Relaxed point defects in TlBiS2 (R-3m)

Each is one defect in a periodic cell, named by the atoms that it adds and removes. Nearby atoms may have rearranged, and its site needn't be the most stable one. Unless it was free, the lattice is the bulk crystal's, which may come from another functional.

One Bi vacancy (Bi15S32Tl16, net moment 1 μB), relaxed in r2SCAN:
63
Lattice="8.2418 -4.7584 -7.4297 0 9.5168 -7.4297 0 0 22.2891" pbc="T T T"
S 6.173 5.937 -12.721
S 8.231 4.735 -9.577
Tl 4.323 2.481 -7.485
Tl 2.128 5.947 -7.415
Tl 8.139 2.41 -7.271
S 4.038 -0.023 -5.399
S 8.211 -0.036 -5.29
S 2.116 3.522 -5.32
S 0.033 7.187 -5.333
S 6.848 3.59 -4.556
Bi 6.096 1.044 -3.715
Bi 4.15 4.813 -3.506
S 7.925 2.969 -2.875
S 4.103 2.335 -2.14
S 2.064 5.871 -2.127
S 6.201 -1.272 -2.032
S 5.875 5.981 -1.783
Tl 6.257 3.496 -0.159
Tl 0.022 0.04 0
Tl 2.025 3.509 0
Tl 6.264 -3.597 0.143
Tl 4.108 -0.016 0.055
Tl 8.227 0.227 0.055
S 2.241 8.079 1.782
S 8.176 -2.002 1.935
S 4.051 4.724 2.126
S 8.225 4.739 2.146
S 4.179 -2.371 2.222
S 2.095 1.172 2.242
S 6.094 1.155 2.283
Bi 2.091 6.001 3.505
Bi 6.255 -1.147 3.671
Bi 2.086 -1.158 3.759
Bi 0.014 2.373 3.813
Bi 4.077 2.382 3.836
S 1.991 3.594 5.319
S 6.206 3.623 5.332
S 4.065 0.019 5.369
Tl 4.179 -2.276 7.429
Tl 6.196 1.217 7.429
Tl 4.085 4.817 7.414
Tl 1.988 1.245 7.502
S 6.224 -1.227 9.489
S 4.112 2.441 9.529
S 2.082 5.965 9.646
Bi 6.194 -3.53 11.099
Bi 2.058 3.566 11.144
Bi 6.202 3.6 11.059
Bi 4.089 7.084 11.144
Bi 4.119 0.086 11.187
Bi 0.015 7.172 11.229
S 8.208 -2.357 12.616
S 4.097 -2.324 12.636
S 6.193 1.098 12.576
S 4.123 4.787 12.642
S 2.053 8.315 12.72
S 0.057 4.782 12.759
S 2.419 1.322 12.924
Tl 1.993 -1.131 14.715
Tl 6.172 -1.208 14.804
Tl 0.082 2.345 14.787
Bi 2.046 1.2 18.475
Bi 0.023 4.723 18.452
